Relaxed surfaces of ErB2C2 (P4/mbm)

Miller indices refer to the conventional cell with roughly a = 5.3 Å, c = 3.5 Å. A slab's termination, or an adsorbate's site, needn't be the most stable one. Unless it was free, the lattice is the bulk crystal's, which may come from another functional.

A (001) slab (24 B, 24 C and 12 Er atoms), relaxed in RPBE:
60
Lattice="7.5844 0 0 0 7.5844 0 0 0 25.9481" pbc="T T F"
Er 0 0 7.785
Er 3.792 0 7.785
B 5.688 2.92 9.303
B 1.896 4.664 9.303
B 0.861 1.937 9.415
B 2.931 1.937 9.415
C 4.457 1.857 9.386
C 6.919 1.857 9.386
C 1.896 3.159 9.449
C 5.688 4.425 9.449
B 4.654 5.647 9.415
B 6.723 5.647 9.415
C 0.665 5.727 9.386
C 3.127 5.727 9.386
C 1.896 0.699 9.473
B 5.688 0.835 9.465
B 1.896 6.749 9.465
C 5.688 6.886 9.473
Er 0 3.792 11.055
Er 3.792 3.792 11.055
Er 0 0 11.217
Er 3.792 0 11.217
B 5.688 2.939 12.939
B 1.896 4.646 12.939
C 1.896 0.67 12.994
B 5.688 0.854 13.01
B 0.858 1.896 12.974
B 2.934 1.896 12.974
C 4.463 1.896 12.974
C 6.914 1.896 12.974
C 1.896 3.122 12.955
C 5.688 4.463 12.955
C 0.671 5.688 12.974
C 3.122 5.688 12.974
B 4.65 5.688 12.974
B 6.726 5.688 12.974
B 1.896 6.731 13.01
C 5.688 6.914 12.994
Er 0 3.792 14.731
Er 3.792 3.792 14.731
Er 0 0 14.894
Er 3.792 0 14.894
C 1.896 0.633 16.499
B 0.861 1.855 16.533
B 2.931 1.855 16.533
B 5.688 2.957 16.483
C 1.896 3.094 16.475
C 5.688 4.491 16.475
B 1.896 4.628 16.483
B 4.654 5.73 16.533
B 6.723 5.73 16.533
C 5.688 6.951 16.499
B 5.688 0.872 16.645
C 4.457 1.935 16.562
C 6.919 1.935 16.562
C 0.665 5.65 16.562
C 3.127 5.65 16.562
B 1.896 6.713 16.645
Er 0 3.792 18.163
Er 3.792 3.792 18.163

A (001) slab with CO added as an adsorbate (24 B, 25 C, 12 Er and 1 O atoms), relaxed in RPBE with the first 42 atoms held:
62
Lattice="7.5844 0 0 0 7.5844 0 0 0 25.9481" pbc="T T F"
Er 0 0 6.535
Er 3.792 0 6.535
C 4.457 1.857 8.136
C 6.919 1.857 8.136
B 5.688 2.92 8.053
B 1.896 4.664 8.053
C 0.665 5.727 8.136
C 3.127 5.727 8.136
C 1.896 0.699 8.223
B 5.688 0.835 8.215
B 0.861 1.937 8.165
B 2.931 1.937 8.165
C 1.896 3.159 8.199
C 5.688 4.425 8.199
B 4.654 5.647 8.165
B 6.723 5.647 8.165
B 1.896 6.749 8.215
C 5.688 6.886 8.223
Er 0 3.792 9.805
Er 3.792 3.792 9.805
Er 0 0 9.967
Er 3.792 0 9.967
C 1.896 0.67 11.744
B 0.858 1.896 11.724
B 2.934 1.896 11.724
C 4.463 1.896 11.724
C 6.914 1.896 11.724
B 5.688 2.939 11.689
C 1.896 3.122 11.705
C 5.688 4.463 11.705
B 1.896 4.646 11.689
C 0.671 5.688 11.724
C 3.122 5.688 11.724
B 4.65 5.688 11.724
B 6.726 5.688 11.724
C 5.688 6.914 11.744
B 5.688 0.854 11.76
B 1.896 6.731 11.76
Er 0 3.792 13.481
Er 3.792 3.792 13.481
Er 0 0 13.644
Er 3.792 0 13.644
C 1.895 0.649 15.195
B 0.86 1.859 15.247
B 2.93 1.859 15.249
C 1.896 3.108 15.163
B 1.898 4.65 15.167
C 4.458 1.922 15.319
C 6.917 1.924 15.314
B 5.686 2.957 15.291
C 5.685 4.492 15.321
C 0.67 5.675 15.266
C 3.122 5.678 15.265
B 4.645 5.734 15.315
B 6.728 5.73 15.305
B 1.895 6.733 15.346
C 5.689 6.94 15.258
B 5.688 0.862 15.387
Er 0.173 3.813 16.859
Er 3.622 3.805 16.878
C 1.797 3.842 18.44
O 2.905 3.9 19.026
